Relaxed structures from a DFT study of the 180° domain wall on (10-10) in wurtzite Al0.926Ca0.037Hf0.037N

They can include metastable forms and reference structures, such as a clean host or a free molecule. Learned potentials proposed many of the starting structures, and made any amorphous part.

The alloy with the wall at one place (100 Al, 4 Ca, 4 Hf and 108 N atoms), relaxed in r2SCAN+rVV10:
216
Lattice="10.0214 0 -0.0122 0 9.4417 -0.002 -0.0306 1.57 24.58" pbc="T T T"
N 2.813 2.141 0.895
Al 4.756 2.232 0.926
Al 9.593 2.24 0.927
N 7.674 2.269 0.934
N 7.686 5.444 0.882
Al 4.731 5.477 0.937
Al 9.596 5.455 0.924
N 2.783 5.556 0.892
N 7.733 8.539 0.875
Al 9.65 8.567 0.927
N 2.743 8.561 0.957
Al 4.674 8.557 0.979
Al 2.13 0.646 1.803
Al 7.164 0.634 1.784
N 0.249 0.703 1.786
N 5.263 0.682 1.837
N 0.156 3.847 1.787
Hf 2.192 3.848 1.772
N 5.18 3.862 1.817
Al 7.137 3.886 1.788
N 0.226 6.993 1.823
Al 2.127 7.046 1.827
N 5.267 7.002 1.848
Al 7.16 7.01 1.799
N 7.864 0.447 3.472
N 7.795 4.054 3.506
Al 9.689 0.65 3.6
N 2.669 0.675 3.617
Al 4.581 0.691 3.625
Al 9.628 3.884 3.64
N 2.738 6.993 3.632
Al 4.648 6.994 3.632
N 7.751 6.996 3.6
Al 9.643 7.003 3.627
N 2.695 3.89 3.731
Al 4.621 3.878 3.659
N 0.199 2.277 4.531
N 4.914 2.294 4.493
N 0.245 5.443 4.539
Al 7.16 5.474 4.477
N 0.262 8.541 4.542
Al 7.164 8.532 4.494
N 5.237 8.553 4.482
Al 2.159 2.247 4.575
Ca 7.158 2.203 4.552
N 5.236 5.433 4.553
Al 2.128 5.474 4.58
Al 2.148 8.556 4.552
Al 4.554 2.251 6.304
N 7.801 5.534 6.286
Al 9.715 5.471 6.333
Al 4.684 8.583 6.292
N 7.77 8.558 6.328
Al 9.666 8.56 6.32
N 2.643 2.262 6.411
Al 9.759 2.261 6.388
N 2.725 5.445 6.368
Al 4.621 5.456 6.355
N 2.763 8.576 6.353
N 7.924 2.225 6.635
N 5.366 0.726 6.953
N 0.214 0.652 7.253
Al 2.097 0.664 7.292
Al 7.196 0.651 7.284
N 5.138 3.843 7.27
N 0.22 3.895 7.283
Al 2.141 3.875 7.278
N 0.259 7.021 7.259
Al 2.166 7.021 7.269
N 5.253 7.005 7.262
Al 7.164 7.049 7.264
Hf 7.209 3.89 7.367
Al 9.67 6.993 9.049
N 2.491 0.677 9.105
Ca 4.742 0.687 9.088
N 7.705 0.661 9.147
Al 9.667 0.667 9.063
N 2.713 3.861 9.079
Al 9.737 3.877 9.128
N 2.758 6.993 9.061
Al 4.678 6.963 9.107
N 7.774 6.959 9.071
Al 4.622 3.874 9.153
N 7.849 3.893 9.296
Al 2.088 2.284 9.933
N 0.188 2.245 9.954
Al 2.166 5.445 9.991
N 5.248 5.416 10.007
N 0.273 5.478 9.958
N 0.178 8.534 10.025
Al 2.088 8.524 9.951
Al 7.214 2.281 10.092
N 5.388 2.518 10.124
Al 7.147 5.462 10.082
N 5.375 8.305 10.139
Al 7.201 8.5 10.052
N 2.829 2.397 11.69
Al 9.681 5.437 11.746
N 2.779 8.423 11.741
Al 9.665 2.274 11.755
Al 4.732 2.372 11.823
N 2.789 5.44 11.79
Al 4.679 5.422 11.845
Al 4.702 8.454 11.819
Al 9.653 8.54 11.837
N 7.772 2.245 11.908
N 7.77 5.445 11.87
N 7.765 8.56 11.888
N 0.318 3.85 12.38
Al 2.17 3.892 12.638
Al 2.151 6.931 12.704
N 0.235 6.979 12.718
N 0.252 10.142 12.715
N 5.102 10.125 12.703
Al 7.135 10.121 12.734
Hf 2.337 10.155 12.702
N 5.284 3.883 12.761
Al 7.191 3.857 12.751
N 5.239 6.961 12.768
Al 7.164 6.99 12.763
N 2.435 3.809 14.496
Ca 0.071 3.829 14.575
Al 5.306 3.843 14.636
Al 0.3 7.01 14.639
N 2.249 6.99 14.609
Al 5.315 6.997 14.635
N 7.215 7.013 14.647
Al 5.292 10.107 14.622
N 7.185 10.099 14.613
N 7.315 3.839 14.662
Al 0.283 10.102 14.674
N 2.244 10.136 14.731
Al 2.852 5.367 15.407
N 4.753 2.225 15.469
Al 2.854 2.31 15.517
N 4.75 5.447 15.483
Al 2.824 8.542 15.509
N 4.709 8.553 15.53
Al 7.834 8.558 15.495
N 9.729 8.554 15.481
Al 7.776 2.198 15.552
Al 7.796 5.474 15.551
N 9.62 5.673 15.634
N 9.608 1.995 15.655
N 2.15 5.324 17.212
N 2.185 2.238 17.306
Al 5.296 2.258 17.285
Al 0.242 5.421 17.324
Al 5.335 5.381 17.274
Al 0.227 8.587 17.324
N 2.158 8.639 17.283
Al 5.362 8.582 17.326
N 7.263 8.558 17.329
Al 0.283 2.202 17.352
N 7.192 2.259 17.362
N 7.226 5.405 17.368
N 4.595 3.835 17.925
Al 2.763 3.792 18.172
Al 7.868 3.822 18.231
N 9.776 3.822 18.19
N 4.793 6.985 18.237
Al 7.831 6.977 18.247
N 4.714 10.124 18.228
Al 2.803 10.171 18.229
Hf 2.739 6.959 18.253
N 9.786 7.002 18.284
Al 7.809 10.143 18.25
N 9.71 10.108 18.284
N 2.247 3.847 20.045
Ca 5.262 3.83 20.037
N 7.515 3.833 20.049
N 2.192 10.101 20.023
Al 0.268 3.832 20.051
Al 0.249 7.006 20.129
Al 5.341 7.008 20.111
N 7.254 6.979 20.058
Al 0.297 10.108 20.073
Al 5.297 10.109 20.069
N 7.218 10.135 20.05
N 2.145 7.006 20.196
Al 7.879 2.256 20.939
Al 7.881 5.399 20.948
N 4.721 8.557 20.949
Al 7.81 8.572 20.939
Al 2.771 2.215 20.962
N 9.788 2.236 20.961
Al 2.772 5.418 21.036
N 9.783 5.42 20.984
Al 2.827 8.599 20.985
N 9.707 8.57 20.981
N 4.6 2.018 21.091
N 4.601 5.648 21.095
N 7.212 2.252 22.735
N 7.211 5.414 22.739
N 7.201 8.563 22.727
Al 5.306 2.204 22.778
Al 0.293 2.262 22.79
N 2.181 2.254 22.78
Al 0.288 5.406 22.816
Al 5.311 5.453 22.781
Al 0.297 8.565 22.787
N 2.205 8.582 22.769
Al 5.31 8.575 22.765
N 2.187 5.4 22.857
Al 2.842 3.794 23.593
N 4.761 3.832 23.616
Al 7.754 3.832 23.604
N 9.687 3.831 23.633
Al 2.838 7.021 23.588
Al 7.776 6.996 23.585
N 9.713 6.995 23.631
Al 2.802 10.139 23.646
Al 7.798 10.122 23.59
N 9.728 10.128 23.626
N 4.752 7.016 23.665
N 4.726 10.107 23.695

The alloy with the wall at one place (100 Al, 4 Ca, 4 Hf and 108 N atoms), relaxed in r2SCAN+rVV10:
216
Lattice="10.0214 0 0.0161 0 9.4417 -0.0011 0.0389 1.5723 24.5837" pbc="T T T"
N 7.773 5.409 0.948
N 7.553 8.567 0.894
Ca 9.902 8.575 0.946
N 2.772 2.306 0.969
Al 4.689 2.294 0.966
N 7.762 2.274 0.977
Al 9.692 2.295 1.017
Al 4.729 5.39 0.976
Al 9.695 5.395 1.022
N 2.688 8.55 0.961
Al 4.731 8.569 0.968
N 2.797 5.4 1.075
Al 2.211 0.728 1.846
N 5.244 0.743 1.806
Al 7.147 0.689 1.808
Al 7.197 3.841 1.838
N 5.248 6.947 1.805
Al 7.162 7.002 1.81
N 0.251 3.845 1.866
Al 2.135 3.837 1.855
N 5.301 3.843 1.851
Al 2.202 6.965 1.943
N 0.394 0.97 2.035
N 0.381 6.735 2.01
N 2.845 0.566 3.642
Al 4.757 0.657 3.606
N 7.766 0.728 3.636
N 2.81 3.936 3.634
Al 4.714 6.983 3.627
N 7.801 6.954 3.627
Al 9.648 0.729 3.698
N 7.75 3.845 3.664
Al 4.735 3.878 3.664
Al 9.652 3.87 3.694
Al 9.689 6.931 3.704
N 2.805 6.997 3.729
N 5.414 8.543 4.265
N 0.196 8.565 4.541
Al 7.238 8.55 4.502
Hf 2.232 2.245 4.599
N 0.187 2.3 4.647
N 5.206 2.265 4.586
Al 7.17 2.268 4.568
N 0.271 5.384 4.63
N 5.281 5.424 4.583
Al 7.19 5.429 4.568
Al 2.174 5.46 4.599
Al 2.105 8.517 4.586
N 7.756 2.291 6.376
N 2.762 5.417 6.399
Al 4.695 5.399 6.421
N 7.792 5.399 6.365
Al 9.678 5.398 6.427
N 2.463 8.577 6.406
Ca 4.724 8.56 6.362
N 7.739 8.564 6.376
Al 9.696 8.562 6.409
Al 4.736 2.293 6.473
Al 9.635 2.298 6.469
N 2.796 2.265 6.551
N 0.197 0.726 7.319
Al 7.198 0.721 7.307
N 0.266 3.848 7.324
Al 2.167 3.885 7.34
N 5.266 3.856 7.308
Al 7.159 3.86 7.268
N 0.203 6.963 7.312
Al 2.107 6.983 7.291
Al 7.202 6.953 7.299
Al 2.099 0.672 7.361
N 5.37 6.761 7.44
N 5.369 0.908 7.461
N 7.794 0.697 9.121
Al 9.663 0.701 9.142
N 2.778 3.867 9.117
Al 4.684 3.852 9.124
N 7.776 3.853 9.065
Al 9.67 3.863 9.134
N 2.77 6.98 9.088
Al 4.692 6.952 9.137
N 7.795 6.987 9.117
Al 9.67 6.976 9.135
N 2.762 0.692 9.16
Al 4.696 0.73 9.162
Al 2.153 2.308 9.93
Al 7.193 2.284 9.93
Al 7.17 5.412 9.938
Al 2.153 8.525 9.932
N 0.234 2.282 9.967
N 5.262 2.303 10.029
N 0.263 5.417 9.993
Al 2.192 5.426 9.985
N 5.243 5.394 10.03
N 0.236 8.562 9.966
N 5.276 8.56 9.992
Al 7.21 8.561 9.957
Al 0.299 2.32 11.847
N 7.375 2.302 11.806
N 2.241 2.405 11.812
N 7.325 5.39 11.803
N 2.234 8.436 11.817
Al 5.457 2.315 11.876
Al 0.359 5.419 11.882
N 2.286 5.415 11.876
Al 5.403 5.408 11.888
Al 0.292 8.523 11.852
Al 5.441 8.534 11.868
N 7.362 8.564 11.867
Al 7.9 3.865 12.724
Al 2.901 6.937 12.735
Al 7.888 6.93 12.706
N 4.777 6.992 12.714
Hf 2.829 10.144 12.708
N 4.864 10.149 12.709
Al 7.917 10.183 12.704
N 4.8 3.837 12.762
Al 2.9 3.897 12.751
N 9.794 3.86 12.776
N 9.796 6.977 12.782
N 9.878 10.147 12.766
N 7.257 0.935 14.418
N 7.191 6.736 14.393
N 7.316 3.855 14.529
Al 5.363 6.935 14.531
N 2.287 3.843 14.553
Al 5.419 3.84 14.558
Al 0.381 3.856 14.562
Al 0.445 6.988 14.566
N 2.36 6.975 14.555
Al 0.395 10.147 14.61
Al 5.425 10.199 14.556
N 2.318 10.171 14.668
Al 7.902 2.336 15.403
N 4.781 5.363 15.429
Al 7.888 5.393 15.427
N 4.857 8.598 15.409
Al 2.898 2.323 15.507
N 4.783 2.292 15.471
N 9.822 2.285 15.494
Al 2.897 5.401 15.477
N 9.815 5.424 15.465
Al 2.902 8.544 15.509
Ca 7.834 8.517 15.452
N 0.058 8.56 15.476
N 7.257 2.389 17.21
Al 5.385 5.421 17.222
Al 0.418 2.303 17.277
N 2.321 2.292 17.298
Al 5.349 2.324 17.276
Al 0.379 5.408 17.253
N 2.262 5.387 17.266
N 7.32 5.438 17.272
Al 5.302 8.539 17.271
Al 0.483 8.554 17.277
N 2.364 8.596 17.326
N 7.159 8.457 17.574
N 4.662 6.955 17.896
N 9.799 3.849 18.191
Al 2.9 3.865 18.197
N 4.808 3.872 18.208
Al 7.891 3.901 18.193
Al 2.857 6.963 18.163
N 9.884 6.988 18.173
N 9.888 10.142 18.202
Al 2.92 10.171 18.21
N 4.858 10.174 18.226
Al 7.973 6.932 18.264
Hf 7.823 10.167 18.281
Al 0.398 3.841 19.978
N 2.289 3.82 19.978
Al 5.392 3.825 20.048
N 7.322 3.834 20.017
Al 0.375 6.966 20.004
N 2.344 6.98 20.035
Ca 5.378 7.003 19.985
Al 0.427 10.162 20.031
N 2.307 10.187 19.994
N 7.624 6.95 20.078
Al 5.343 10.177 20.118
N 7.275 10.144 20.235
Al 2.908 2.292 20.924
N 9.82 2.304 20.885
Al 2.894 5.344 20.905
Al 2.875 8.63 20.9
N 9.876 8.566 20.878
N 4.8 2.295 20.956
Al 7.918 2.31 21.005
Al 7.975 5.383 20.954
N 9.879 5.372 20.951
Al 7.973 8.521 20.993
N 4.729 5.196 21.078
N 4.698 8.783 21.095
Al 0.387 2.28 22.689
N 2.303 2.279 22.744
Al 0.361 5.346 22.745
N 2.25 5.274 22.708
Al 0.346 8.616 22.669
N 2.238 8.708 22.697
Al 5.402 2.287 22.773
N 7.284 2.31 22.776
Al 5.438 5.357 22.767
N 7.357 5.404 22.776
N 7.315 8.52 22.776
Al 5.417 8.612 22.784
N 9.713 10.163 23.342
Al 2.925 3.795 23.646
Hf 2.762 6.994 23.64
N 4.843 6.975 23.638
Al 7.94 6.98 23.648
Al 7.869 10.148 23.618
Al 2.919 10.191 23.634
N 4.841 3.835 23.683
Al 7.911 3.828 23.677
N 9.835 3.812 23.676
N 9.953 6.992 23.657
N 4.825 10.165 23.677

The alloy with the wall at one place (100 Al, 4 Ca, 4 Hf and 108 N atoms), relaxed in r2SCAN+rVV10:
216
Lattice="10.0214 0 0 0 9.4417 0 0.0785 1.5694 24.5838" pbc="T T T"
N 7.77 5.41 0.95
N 7.55 8.568 0.895
Ca 9.898 8.577 0.932
N 2.768 2.306 0.967
Al 4.686 2.294 0.964
N 7.758 2.274 0.979
Al 9.688 2.295 1.003
Al 4.726 5.392 0.974
Al 9.692 5.396 1.008
N 2.684 8.551 0.959
Al 4.728 8.569 0.966
N 2.793 5.401 1.073
Al 2.207 0.728 1.842
N 5.24 0.742 1.805
Al 7.144 0.689 1.809
N 5.298 3.843 1.846
Al 7.194 3.841 1.838
N 5.244 6.949 1.804
Al 7.159 7.003 1.811
N 0.247 3.846 1.868
Al 2.13 3.837 1.85
Al 2.198 6.966 1.938
N 0.391 0.971 2.038
N 0.376 6.737 2.013
N 2.842 0.568 3.637
Al 4.754 0.658 3.606
N 7.762 0.727 3.638
N 2.805 3.936 3.629
Al 4.71 6.985 3.626
N 7.797 6.956 3.629
Al 9.645 0.728 3.686
N 7.747 3.845 3.665
Al 4.732 3.878 3.658
Al 9.648 3.87 3.683
Al 9.686 6.933 3.693
N 2.801 6.998 3.723
N 5.408 8.544 4.271
N 0.195 8.566 4.548
Al 7.231 8.551 4.503
Hf 2.225 2.246 4.59
N 5.203 2.267 4.577
Al 7.165 2.268 4.566
N 0.266 5.385 4.633
N 5.277 5.424 4.574
Al 7.184 5.43 4.565
Al 2.165 5.46 4.586
Al 2.103 8.519 4.576
N 0.183 2.298 4.652
N 7.766 2.293 6.375
N 2.762 5.42 6.386
Al 4.682 5.398 6.41
N 7.798 5.397 6.364
Al 9.672 5.396 6.422
N 2.473 8.577 6.395
Ca 4.721 8.558 6.377
N 7.744 8.564 6.377
Al 9.68 8.564 6.405
N 2.798 2.263 6.545
Al 4.723 2.295 6.464
Al 9.633 2.298 6.469
Al 7.165 3.859 7.238
N 0.176 0.722 7.319
Al 2.102 0.673 7.327
Al 7.221 0.724 7.292
N 0.263 3.847 7.304
Al 2.187 3.885 7.307
N 5.25 3.857 7.265
N 0.178 6.968 7.297
Al 2.104 6.982 7.252
Al 7.223 6.952 7.283
N 5.371 0.914 7.41
N 5.368 6.752 7.397
N 7.303 3.85 9.125
N 2.269 6.973 9.138
Al 0.314 0.701 9.205
N 2.26 0.694 9.21
Al 5.43 0.733 9.212
N 7.367 0.692 9.203
Al 0.369 3.856 9.185
N 2.296 3.872 9.17
Al 5.372 3.859 9.152
Al 5.426 6.944 9.199
Al 0.331 6.982 9.177
N 7.362 6.997 9.194
Al 2.894 2.303 9.976
Al 7.903 2.296 9.998
N 9.795 2.294 10.043
Al 2.888 5.431 10.03
Al 7.906 5.403 10.007
Al 2.894 8.525 9.966
N 4.803 8.562 10.032
Al 7.914 8.56 10.044
N 4.785 2.295 10.066
N 4.78 5.401 10.073
N 9.805 5.41 10.059
N 9.801 8.557 10.056
Al 0.332 2.324 11.837
Al 5.445 2.314 11.829
N 7.339 2.304 11.798
N 2.243 2.401 11.778
N 2.282 5.416 11.844
Al 5.406 5.408 11.849
N 7.304 5.388 11.787
N 2.246 8.44 11.778
Al 0.331 8.519 11.848
Al 5.439 8.536 11.831
Al 0.377 5.418 11.86
N 7.34 8.565 11.867
Al 7.889 3.863 12.737
Al 2.897 6.939 12.737
Al 7.882 6.928 12.719
N 4.782 6.992 12.706
Hf 2.821 10.144 12.72
N 4.859 10.151 12.704
Al 7.909 10.187 12.717
N 4.804 3.837 12.75
Al 2.895 3.897 12.751
N 9.798 3.859 12.761
N 9.805 6.975 12.768
N 9.894 10.148 12.754
N 7.256 0.937 14.424
N 7.19 6.732 14.399
N 2.283 3.842 14.55
Al 5.413 3.84 14.548
N 7.312 3.854 14.535
Al 5.36 6.933 14.521
Al 5.422 10.201 14.548
Al 0.376 3.857 14.562
Al 0.438 6.986 14.568
N 2.357 6.976 14.553
Al 0.389 10.147 14.616
N 2.312 10.17 14.677
Al 7.9 2.337 15.41
N 4.778 5.363 15.425
Al 7.887 5.391 15.434
N 4.856 8.598 15.406
Al 2.896 2.324 15.509
N 4.78 2.293 15.468
N 9.819 2.287 15.483
Al 2.896 5.401 15.476
N 9.812 5.423 15.453
Al 2.903 8.543 15.512
Ca 7.828 8.515 15.457
N 0.052 8.558 15.48
N 7.254 2.39 17.214
Al 5.382 5.421 17.219
Al 0.415 2.304 17.28
N 2.318 2.294 17.299
Al 5.346 2.324 17.274
Al 0.376 5.408 17.256
N 2.259 5.387 17.265
N 7.316 5.438 17.275
Al 5.299 8.539 17.27
Al 0.48 8.554 17.279
N 2.361 8.595 17.327
N 7.155 8.456 17.578
N 4.658 6.954 17.894
N 9.796 3.849 18.178
Al 2.897 3.865 18.198
N 4.806 3.872 18.207
Al 7.887 3.901 18.196
Al 2.854 6.962 18.163
N 9.881 6.987 18.16
N 9.885 10.142 18.188
Al 2.917 10.171 18.21
N 4.855 10.174 18.225
Al 7.97 6.932 18.266
Hf 7.82 10.167 18.283
Al 0.395 3.841 19.98
N 2.286 3.82 19.978
Al 5.389 3.825 20.048
N 7.319 3.834 20.019
Al 0.372 6.965 20.006
N 2.341 6.98 20.035
Ca 5.375 7.002 19.983
Al 0.424 10.163 20.033
N 2.304 10.187 19.993
N 7.622 6.95 20.081
Al 5.34 10.178 20.117
N 7.272 10.144 20.237
Al 2.905 2.292 20.924
N 9.817 2.304 20.871
Al 2.892 5.345 20.904
N 9.876 5.372 20.937
Al 2.873 8.631 20.899
N 9.873 8.566 20.864
N 4.796 2.295 20.955
Al 7.915 2.311 21.007
Al 7.972 5.383 20.956
Al 7.97 8.522 20.994
N 4.726 5.197 21.077
N 4.696 8.782 21.094
Al 0.384 2.281 22.69
N 2.3 2.28 22.743
Al 0.358 5.347 22.747
N 2.247 5.274 22.707
Al 0.343 8.616 22.67
N 2.235 8.708 22.696
Al 5.399 2.287 22.772
N 7.281 2.31 22.777
Al 5.435 5.357 22.767
N 7.355 5.404 22.778
N 7.312 8.521 22.777
Al 5.415 8.612 22.783
N 9.711 10.163 23.328
Al 2.923 3.796 23.645
Hf 2.759 6.995 23.638
N 4.841 6.975 23.637
Al 7.937 6.981 23.65
N 9.95 6.992 23.642
Al 7.866 10.148 23.619
Al 2.916 10.192 23.633
N 4.838 3.835 23.681
Al 7.908 3.828 23.678
N 9.832 3.812 23.662
N 4.822 10.165 23.675

The alloy with the wall at one place (100 Al, 4 Ca, 4 Hf and 108 N atoms), relaxed in r2SCAN+rVV10:
216
Lattice="10.0214 0 0 0 9.4417 0 0.0785 1.5694 24.5838" pbc="T T T"
N 7.567 8.566 0.899
Ca 9.916 8.575 0.935
N 2.786 2.305 0.972
Al 4.703 2.293 0.967
N 7.776 2.273 0.982
Al 9.705 2.295 1.005
Al 4.743 5.39 0.977
N 7.787 5.409 0.953
Al 9.709 5.395 1.01
N 2.702 8.55 0.964
Al 4.745 8.568 0.969
N 2.811 5.4 1.077
Al 2.226 0.727 1.848
N 5.259 0.742 1.806
Al 7.162 0.688 1.812
Al 7.212 3.841 1.842
N 5.262 6.947 1.806
Al 7.177 7.002 1.815
N 0.265 3.845 1.87
Al 2.149 3.837 1.856
N 5.316 3.842 1.85
Al 2.217 6.965 1.944
N 0.409 0.971 2.039
N 0.395 6.735 2.014
N 2.863 0.566 3.643
Al 4.774 0.657 3.606
N 7.782 0.728 3.64
N 2.827 3.936 3.634
Al 4.73 6.984 3.626
N 7.818 6.954 3.631
Al 9.663 0.729 3.686
N 7.767 3.845 3.668
Al 4.751 3.878 3.661
Al 9.668 3.871 3.683
Al 9.704 6.931 3.693
N 2.821 6.998 3.729
N 5.432 8.543 4.266
N 0.213 8.566 4.546
Al 7.255 8.551 4.508
Hf 2.247 2.245 4.598
N 5.225 2.266 4.582
Al 7.189 2.268 4.573
N 0.288 5.385 4.636
N 5.3 5.424 4.578
Al 7.209 5.429 4.573
Al 2.19 5.46 4.597
Al 2.122 8.518 4.587
N 0.202 2.299 4.654
N 7.776 2.293 6.382
N 2.78 5.418 6.393
Al 4.712 5.398 6.408
N 7.814 5.4 6.371
Al 9.696 5.399 6.418
N 2.48 8.58 6.406
Ca 4.743 8.56 6.36
N 7.759 8.565 6.382
Al 9.714 8.564 6.399
N 2.816 2.267 6.546
Al 4.756 2.296 6.463
Al 9.653 2.298 6.46
N 0.215 0.727 7.333
Al 7.224 0.724 7.319
N 0.285 3.847 7.334
Al 2.187 3.887 7.338
N 5.289 3.858 7.296
Al 7.185 3.861 7.279
N 0.22 6.967 7.322
Al 2.126 6.984 7.29
Al 7.227 6.953 7.31
Al 2.119 0.675 7.364
N 5.392 0.913 7.448
N 5.393 6.755 7.428
Al 4.714 0.738 9.135
N 7.812 0.7 9.136
Al 9.695 0.702 9.143
N 2.793 3.876 9.107
Al 4.71 3.862 9.098
N 7.793 3.854 9.081
Al 9.699 3.859 9.127
Al 4.713 6.942 9.113
N 2.78 6.975 9.078
N 7.81 6.993 9.131
Al 9.696 6.985 9.129
N 2.773 0.697 9.156
N 0.279 2.283 10.024
Al 2.178 2.318 9.957
N 5.298 2.31 10.024
Al 7.199 2.288 9.968
N 0.288 5.42 10.024
Al 2.191 5.427 10.004
N 5.282 5.394 10.049
Al 7.188 5.415 9.982
Al 2.174 8.522 9.954
N 0.272 8.564 10.031
N 5.299 8.562 9.973
Al 7.206 8.565 9.989
N 2.822 2.44 11.736
N 2.818 8.416 11.726
N 7.79 2.288 11.771
Al 9.687 2.284 11.826
Al 4.727 2.366 11.784
N 2.786 5.409 11.812
Al 4.687 5.402 11.83
N 7.813 5.406 11.764
Al 9.697 5.429 11.827
Al 4.719 8.502 11.75
N 7.767 8.58 11.836
Al 9.687 8.556 11.848
Al 7.17 6.938 12.643
N 5.242 6.984 12.647
N 5.067 10.148 12.648
Al 7.13 10.192 12.627
N 0.248 3.849 12.703
Al 2.168 3.903 12.697
N 5.312 3.858 12.707
Al 7.238 3.864 12.683
Al 2.216 6.936 12.69
N 0.288 6.992 12.711
N 0.308 10.149 12.72
Hf 2.416 10.147 12.697
N 7.177 0.962 14.427
N 7.213 6.74 14.447
N 2.272 3.841 14.585
Al 5.427 3.842 14.587
Al 0.349 3.85 14.599
N 7.351 3.863 14.566
Al 5.357 6.934 14.551
Al 0.437 6.987 14.613
N 2.373 6.976 14.578
Al 5.334 10.206 14.566
Al 0.418 10.146 14.653
N 2.368 10.166 14.719
Al 7.894 2.327 15.396
N 4.779 5.362 15.43
Al 7.908 5.398 15.444
N 4.847 8.59 15.417
Ca 7.829 8.558 15.412
Al 2.901 2.337 15.521
N 4.769 2.312 15.486
N 9.81 2.268 15.488
Al 2.905 5.396 15.469
N 9.818 5.424 15.467
Al 2.922 8.531 15.523
N 10.068 8.565 15.49
N 7.262 2.381 17.214
Al 5.393 5.418 17.228
Al 0.42 2.298 17.293
N 2.319 2.292 17.312
Al 5.355 2.322 17.285
Al 0.391 5.404 17.27
N 2.272 5.384 17.27
N 7.323 5.431 17.284
Al 5.316 8.534 17.273
Al 0.484 8.55 17.293
N 2.363 8.588 17.336
N 7.174 8.453 17.555
N 4.671 6.953 17.899
N 9.804 3.845 18.182
Al 2.906 3.863 18.205
N 4.815 3.869 18.214
Al 7.894 3.895 18.198
Al 2.865 6.958 18.168
N 9.89 6.982 18.166
N 9.892 10.138 18.196
Al 2.924 10.165 18.213
N 4.865 10.168 18.228
Al 7.977 6.93 18.261
Hf 7.827 10.159 18.282
Al 0.405 3.838 19.986
N 2.296 3.818 19.985
N 7.33 3.83 20.023
Al 0.383 6.962 20.011
N 2.353 6.976 20.041
Ca 5.385 6.998 19.989
Al 0.435 10.159 20.04
N 2.315 10.184 19.999
Al 5.401 3.822 20.053
N 7.631 6.949 20.079
Al 5.35 10.174 20.121
N 7.282 10.139 20.238
Al 2.917 2.289 20.929
N 9.828 2.3 20.875
Al 2.904 5.341 20.911
N 9.887 5.369 20.941
Al 2.884 8.627 20.904
N 9.884 8.563 20.868
N 4.808 2.291 20.959
Al 7.926 2.306 21.009
Al 7.982 5.382 20.956
Al 7.982 8.518 20.996
N 4.738 5.193 21.083
N 4.707 8.779 21.099
Al 0.397 2.278 22.694
N 2.313 2.277 22.749
Al 0.372 5.345 22.75
N 2.26 5.272 22.713
Al 0.357 8.613 22.674
N 2.248 8.706 22.701
Al 5.413 2.284 22.775
N 7.295 2.308 22.78
Al 5.449 5.354 22.77
N 7.369 5.402 22.78
N 7.326 8.518 22.78
Al 5.428 8.61 22.787
N 9.725 10.161 23.331
Al 2.937 3.793 23.65
Hf 2.773 6.992 23.643
N 4.856 6.973 23.64
N 9.964 6.99 23.645
Al 7.881 10.146 23.623
Al 2.93 10.189 23.637
N 4.853 3.833 23.685
Al 7.923 3.826 23.681
N 9.846 3.81 23.664
Al 7.952 6.978 23.653
N 4.837 10.162 23.679
